Relaxed surfaces of Cs2SiSe4 (C2/m)

Miller indices refer to the conventional cell with roughly a = 15.1 Å, b = 7.6 Å, c = 10.1 Å, beta = 121.8°. A slab's termination, or an adsorbate's site, needn't be the most stable one. Unless it was free, the lattice is the bulk crystal's, which may come from another functional.

A (11-1) slab with H added as an adsorbate (8 Cs, 1 H, 16 Se and 4 Si atoms, net moment 1 μB), relaxed in r2SCAN with the first 19 atoms held:
29
Lattice="8.5889 0 0 -0.2904 9.7295 0 0 0 27.0859" pbc="T T F"
Cs 3.408 7.249 7.115
Se 6.315 9.47 7.428
Se 6.401 5.152 7.635
Cs 0.301 2.529 7.974
Se -0.207 8.396 7.974
Se 3.656 0.872 8.849
Si 7.734 6.347 8.89
Si 5.676 0.223 9.517
Se 1.151 5.651 9.597
Se 4.765 7.903 10.443
Cs 4.371 3.975 10.648
Se 6.998 1.372 10.861
Se 6.841 6.853 10.99
Cs 1.212 9.026 11.518
Cs -0.12 4.121 13.068
Se 2.84 6.294 13.596
Se 2.974 2.047 13.725
Cs 5.31 9.172 13.937
Se 4.916 5.244 14.143
Se -0.022 7.752 14.804
Si 4.365 3.149 15.032
Se 6.484 2.507 15.508
Si 1.86 6.892 15.652
Se 1.002 4.962 16.63
Cs 1.191 0.996 16.684
Se 3.228 8.015 16.94
H 2.311 4.401 17.148
Se 4.064 3.16 17.279
Cs 6.231 6.066 17.42

A (11-1) slab with H added as an adsorbate (8 Cs, 1 H, 16 Se and 4 Si atoms, net moment 1 μB), relaxed in r2SCAN with the first 19 atoms held:
29
Lattice="8.5889 0 0 -0.2904 9.7295 0 0 0 27.0859" pbc="T T F"
Cs 3.408 7.249 7.115
Se 6.315 9.47 7.428
Se 6.401 5.152 7.635
Cs 0.301 2.529 7.974
Se -0.207 8.396 7.974
Se 3.656 0.872 8.849
Si 7.734 6.347 8.89
Si 5.676 0.223 9.517
Se 1.151 5.651 9.597
Se 4.765 7.903 10.443
Cs 4.371 3.975 10.648
Se 6.998 1.372 10.861
Se 6.841 6.853 10.99
Cs 1.212 9.026 11.518
Cs -0.12 4.121 13.068
Se 2.84 6.294 13.596
Se 2.974 2.047 13.725
Cs 5.31 9.172 13.937
Se 4.916 5.244 14.143
Se -0.052 7.813 14.813
Si 4.339 3.149 15.1
Se 6.457 2.506 15.434
Si 1.696 6.714 15.591
H 3.222 9.132 16.176
Cs 0.916 1.224 16.626
Se 1.166 4.917 16.774
Se 3.072 7.947 17.039
Se 3.676 3.407 17.253
Cs 6.38 5.803 17.369

A (11-1) slab with H added as an adsorbate (8 Cs, 1 H, 16 Se and 4 Si atoms, net moment 1 μB), relaxed in r2SCAN with the first 19 atoms held:
29
Lattice="8.5889 0 0 -0.2904 9.7295 0 0 0 27.0859" pbc="T T F"
Cs 3.408 7.249 7.115
Se 6.315 9.47 7.428
Se 6.401 5.152 7.635
Cs 0.301 2.529 7.974
Se -0.207 8.396 7.974
Se 3.656 0.872 8.849
Si 7.734 6.347 8.89
Si 5.676 0.223 9.517
Se 1.151 5.651 9.597
Se 4.765 7.903 10.443
Cs 4.371 3.975 10.648
Se 6.998 1.372 10.861
Se 6.841 6.853 10.99
Cs 1.212 9.026 11.518
Cs -0.12 4.121 13.068
Se 2.84 6.294 13.596
Se 2.974 2.047 13.725
Cs 5.31 9.172 13.937
Se 4.916 5.244 14.143
Se 0.02 7.553 14.941
Si 4.338 3.208 15.046
Si 2.09 6.761 15.68
Se 6.209 2.364 15.934
H 7.902 7.977 16.243
Cs 1.104 1.003 16.619
Se 1.291 4.792 16.647
Se 3.295 8.026 16.977
Se 3.357 3.674 17.143
Cs 6.213 5.739 17.504

A (11-1) slab (8 Cs, 16 Se and 4 Si atoms), relaxed in r2SCAN with the first 19 atoms held:
28
Lattice="8.5889 0 0 -0.2904 9.7295 0 0 0 27.0859" pbc="T T F"
Cs 3.408 7.249 7.115
Se 6.315 9.47 7.428
Se 6.401 5.152 7.635
Cs 0.301 2.529 7.974
Se -0.207 8.396 7.974
Se 3.656 0.872 8.849
Si 7.734 6.347 8.89
Si 5.676 0.223 9.517
Se 1.151 5.651 9.597
Se 4.765 7.903 10.443
Cs 4.371 3.975 10.648
Se 6.998 1.372 10.861
Se 6.841 6.853 10.99
Cs 1.212 9.026 11.518
Cs -0.12 4.121 13.068
Se 2.84 6.294 13.596
Se 2.974 2.047 13.725
Cs 5.31 9.172 13.937
Se 4.916 5.244 14.143
Se -0.059 7.496 14.974
Si 4.294 3.195 15.072
Si 1.943 6.805 15.696
Se 6.31 2.542 15.751
Cs 1.065 0.895 16.609
Se 1.294 4.754 16.609
Se 3.273 8 16.953
Se 3.357 3.678 17.157
Cs 6.268 5.9 17.475
